Relaxed surfaces of RbNpO3 (Pm-3m)

Miller indices refer to the conventional cell with roughly a = 4.3 Å. A slab's termination, or an adsorbate's site, needn't be the most stable one. Unless it was free, the lattice is the bulk crystal's, which may come from another functional.

A (100) slab with O added as an adsorbate (4 Np, 13 O and 4 Rb atoms, net moment 8 μB), relaxed in RPBE with the first 10 atoms held:
21
Lattice="4.3685 4.3685 0 -4.3685 4.3685 0 0 0 22.4527" pbc="T T F"
Rb 0 0 6.646
Rb 0 4.368 6.646
O -2.184 2.184 6.933
O 2.184 2.184 6.933
Np -2.184 2.184 8.884
O 0 2.184 8.884
Np 2.184 2.184 8.884
O -2.184 4.368 8.884
O 2.184 4.368 8.884
O 0 6.553 8.884
Rb 0 4.388 11.022
O -2.143 6.553 10.987
O 2.143 6.553 10.987
Rb 0 8.717 11.022
O 0 2.184 12.879
O -2.184 4.368 13.247
O 2.184 4.368 13.247
Np -2.131 6.553 13.251
Np 2.131 6.553 13.251
O 0 6.553 13.451
O 0 2.185 14.351

A (100) slab with O added as an adsorbate (4 Np, 13 O and 4 Rb atoms, net moment 8 μB), relaxed in RPBE with the first 10 atoms held:
21
Lattice="4.3685 4.3685 0 -4.3685 4.3685 0 0 0 22.4527" pbc="T T F"
Rb 0 0 6.646
Rb 0 4.368 6.646
O -2.184 2.184 6.933
O 2.184 2.184 6.933
Np -2.184 2.184 8.884
O 0 2.184 8.884
Np 2.184 2.184 8.884
O -2.184 4.368 8.884
O 2.184 4.368 8.884
O 0 6.553 8.884
Rb 0.003 0.021 11.006
O -2.143 2.184 10.96
O 2.139 2.184 11.01
Rb 0.003 4.348 11.006
O -0.071 6.553 12.886
Np -2.135 2.184 13.264
Np 2.136 2.184 13.268
O -2.163 4.17 13.265
O 2.206 4.567 13.265
O 0.131 2.184 13.488
O -0.076 6.553 14.366

A (100) slab with O added as an adsorbate (4 Np, 13 O and 4 Rb atoms, net moment 8.5 μB), relaxed in RPBE with the first 10 atoms held:
21
Lattice="4.3685 4.3685 0 -4.3685 4.3685 0 0 0 22.4527" pbc="T T F"
O 0 2.184 6.617
O -2.184 4.368 6.617
O 2.184 4.368 6.617
O 0 6.553 6.617
Np -2.184 2.184 6.719
Np 2.184 2.184 6.719
Rb 0 0 8.884
O -2.184 2.184 8.884
O 2.184 2.184 8.884
Rb 0 4.368 8.884
Np -2.177 2.184 11.036
O 0 2.184 10.956
Np 2.177 2.184 11.036
O -2.184 4.368 10.988
O 2.184 4.368 10.988
O 0 6.553 11.018
O -2.127 2.184 12.921
O 2.127 2.184 12.921
Rb 0 4.438 13.843
Rb 0 8.667 13.843
O 0 6.553 15.626

A (100) slab (4 Np, 12 O and 4 Rb atoms, net moment 8 μB), relaxed in RPBE with the first 10 atoms held:
20
Lattice="4.3685 4.3685 0 -4.3685 4.3685 0 0 0 22.4527" pbc="T T F"
Rb 0 0 6.646
Rb 0 4.368 6.646
O -2.184 2.184 6.933
O 2.184 2.184 6.933
Np -2.184 2.184 8.884
O 0 2.184 8.884
Np 2.184 2.184 8.884
O -2.184 4.368 8.884
O 2.184 4.368 8.884
O 0 6.553 8.884
O -2.182 2.184 11.017
O 2.183 2.184 11.018
Rb -4.368 4.369 11.038
Rb 0.001 4.368 11.038
Np -2.182 2.184 13.242
Np -2.182 6.553 13.242
O 0.21 2.184 13.349
O -2.182 4.161 13.345
O 2.187 4.576 13.345
O -0.206 6.553 13.341

A (100) slab with NH added as an adsorbate (1 H, 1 N, 4 Np, 12 O and 4 Rb atoms, net moment 8 μB), relaxed in RPBE with the first 10 atoms held:
22
Lattice="4.3685 4.3685 0 -4.3685 4.3685 0 0 0 22.4527" pbc="T T F"
O 0 2.184 6.617
O -2.184 4.368 6.617
O 2.184 4.368 6.617
O 0 6.553 6.617
Np -2.184 2.184 6.719
Np 2.184 2.184 6.719
Rb 0 0 8.884
O -2.184 2.184 8.884
O 2.184 2.184 8.884
Rb 0 4.368 8.884
O -0.128 2.186 11.118
O -2.196 4.373 11.055
O 2.188 4.378 11.118
Np -2.177 6.544 11.06
O 0.11 6.552 11.068
Np 2.18 6.555 11.088
O -2.16 6.52 12.978
O -2.253 2.264 13.327
Rb 0.065 4.313 13.542
Rb 4.351 4.376 13.473
N 2.435 6.222 14.628
H -2.435 2.529 15.242

A (100) slab with NH added as an adsorbate (1 H, 1 N, 4 Np, 12 O and 4 Rb atoms, net moment 10 μB), relaxed in RPBE with the first 10 atoms held:
22
Lattice="4.3685 4.3685 0 -4.3685 4.3685 0 0 0 22.4527" pbc="T T F"
O 0 2.184 6.617
O -2.184 4.368 6.617
O 2.184 4.368 6.617
O 0 6.553 6.617
Np -2.184 2.184 6.719
Np 2.184 2.184 6.719
Rb 0 0 8.884
O -2.184 2.184 8.884
O 2.184 2.184 8.884
Rb 0 4.368 8.884
Np -2.182 6.553 11.056
Np 2.182 6.553 11.056
O 0 6.555 11.321
O 0 2.181 11.407
O -2.188 4.363 11.417
O 2.188 4.363 11.417
Rb 0 0.028 13.587
Rb 0 4.337 13.595
O -1.159 6.587 15.155
O 1.159 6.587 15.155
N 0 6.434 15.794
H 0 6.787 16.765

A (100) slab (4 Np, 12 O and 4 Rb atoms, net moment 8 μB), relaxed in RPBE with the first 10 atoms held:
20
Lattice="4.3685 4.3685 0 -4.3685 4.3685 0 0 0 22.4527" pbc="T T F"
O 0 2.184 6.617
O -2.184 4.368 6.617
O 2.184 4.368 6.617
O 0 6.553 6.617
Np -2.184 2.184 6.719
Np 2.184 2.184 6.719
Rb 0 0 8.884
O -2.184 2.184 8.884
O 2.184 2.184 8.884
Rb 0 4.368 8.884
Np -2.184 2.184 11.05
O -0.002 2.192 11.047
Np 2.184 2.184 11.05
O -2.192 4.371 11.047
O 2.191 4.366 11.047
O 0.002 6.546 11.047
O -2.185 2.185 13.001
O -2.184 6.552 13.001
Rb 0 0 13.288
Rb 0 4.369 13.288
